Relaxed structures: PtSnTe

One point defect at a time was put into PtSnTe: Sn vacancy; Pt-on-Te antisite. The perfect cell has 24 atoms. Its lattice was held, and the atoms relaxed.

PtSnTe (Pca21), relaxed in PBEsol:
{"group": "Pca2_1", "cell": {"a": 6.494, "b": 6.511, "c": 6.479}, "sites": [["Pt", "4a", 0.0029, 0.752, 0.9996], ["Sn", "4a", 0.1302, 0.882, 0.3686], ["Te", "4a", 0.1251, 0.3725, 0.1232]]}

A neutral Sn vacancy in PtSnTe (Pca21), 24-atom cell, relaxed in r2SCAN:
23
Lattice="-6.5425 0 -6.5268 6.5425 0 -6.5268 0 -6.568 -6.5268" pbc="T T T"
Te -0.62 -4.342 -15.697
Sn -4.151 -5.766 -13.88
Sn 2.409 -5.787 -13.939
Pt 0.024 -4.948 -13.076
Te -2.438 -4.105 -12.262
Te 4.045 -4.113 -12.26
Te 0.78 -2.355 -12.227
Sn 0.85 -5.787 -10.651
Sn -2.393 -0.766 -10.623
Pt 3.274 -4.958 -9.769
Pt -3.206 -4.892 -9.772
Pt -0.031 -1.684 -9.738
Te -0.849 -4.082 -8.959
Te 2.469 -2.457 -8.964
Te -4.086 -2.416 -8.97
Sn 5.659 -0.792 -7.42
Sn -0.855 -0.796 -7.344
Pt -0.041 -4.913 -6.622
Pt -3.27 -1.593 -6.51
Pt 3.282 -1.607 -6.508
Te 0.811 -2.478 -5.687
Sn -2.464 -0.745 -4.094
Pt -0.052 -1.641 -3.267

A neutral Sn vacancy in PtSnTe (Pca21), 24-atom cell, relaxed in PBEsol:
23
Lattice="-6.4935 0 -6.4789 6.4935 0 -6.4789 0 -6.5108 -6.4789" pbc="T T T"
Te -0.598 -4.307 -15.593
Sn -4.135 -5.725 -13.779
Sn 2.374 -5.746 -13.85
Pt 0.013 -4.877 -12.979
Te -2.421 -4.065 -12.167
Te 4.015 -4.077 -12.163
Te 0.777 -2.35 -12.136
Sn 0.852 -5.736 -10.571
Sn -2.356 -0.75 -10.557
Pt 3.264 -4.897 -9.692
Pt -3.197 -4.838 -9.709
Pt -0.009 -1.666 -9.672
Te -0.845 -4.039 -8.885
Te -4.055 -2.402 -8.906
Te 2.453 -2.444 -8.892
Sn 5.608 -0.775 -7.368
Sn -0.86 -0.778 -7.3
Pt -0.046 -4.861 -6.543
Pt -3.253 -1.603 -6.465
Pt 3.246 -1.61 -6.458
Te 0.805 -2.462 -5.642
Sn -2.436 -0.732 -4.072
Pt -0.041 -1.645 -3.242

A neutral Pt-on-Te antisite in PtSnTe (Pca21), 24-atom cell, relaxed in r2SCAN:
24
Lattice="-6.5425 0 -6.5268 6.5425 0 -6.5268 0 -6.568 -6.5268" pbc="T T T"
Sn 0.826 -5.741 -17.193
Te -0.833 -4.142 -15.5
Sn -4.109 -5.803 -13.913
Sn 2.446 -5.752 -13.902
Pt 0.031 -4.962 -13.047
Te -2.504 -4.108 -12.26
Te 0.799 -2.421 -12.268
Te 4.12 -4.093 -12.244
Sn 0.863 -5.845 -10.679
Sn -2.41 -0.763 -10.632
Pt 3.242 -4.956 -9.791
Pt -3.307 -4.943 -9.805
Pt -0.013 -1.606 -9.784
Te -0.808 -4.15 -9.019
Te -4.103 -2.436 -9.048
Te 2.423 -2.448 -8.949
Sn 5.688 -0.773 -7.402
Sn -0.712 -0.914 -7.237
Pt 0.025 -4.935 -6.568
Pt -3.241 -1.619 -6.523
Pt 3.279 -1.569 -6.526
Pt 0.815 -2.431 -5.73
Sn -2.458 -0.783 -4.099
Pt -0.06 -1.623 -3.296

A neutral Pt-on-Te antisite in PtSnTe (Pca21), 24-atom cell, relaxed in PBEsol:
24
Lattice="-6.4935 0 -6.4789 6.4935 0 -6.4789 0 -6.5108 -6.4789" pbc="T T T"
Sn 0.832 -5.691 -17.077
Te -0.829 -4.1 -15.379
Sn -4.092 -5.759 -13.819
Sn 2.416 -5.704 -13.805
Pt 0.015 -4.896 -12.95
Te -2.485 -4.063 -12.169
Te 0.79 -2.403 -12.176
Te 4.092 -4.05 -12.148
Sn 0.872 -5.812 -10.614
Sn -2.378 -0.748 -10.56
Pt -3.269 -4.881 -9.731
Pt 3.225 -4.893 -9.72
Pt -0.002 -1.607 -9.713
Te -0.799 -4.108 -8.955
Te -4.072 -2.417 -8.974
Te 2.404 -2.434 -8.877
Sn 5.627 -0.754 -7.355
Sn -0.707 -0.911 -7.179
Pt 0.015 -4.869 -6.523
Pt -3.23 -1.622 -6.479
Pt 3.24 -1.571 -6.474
Pt 0.819 -2.43 -5.669
Sn -2.431 -0.772 -4.074
Pt -0.053 -1.632 -3.267
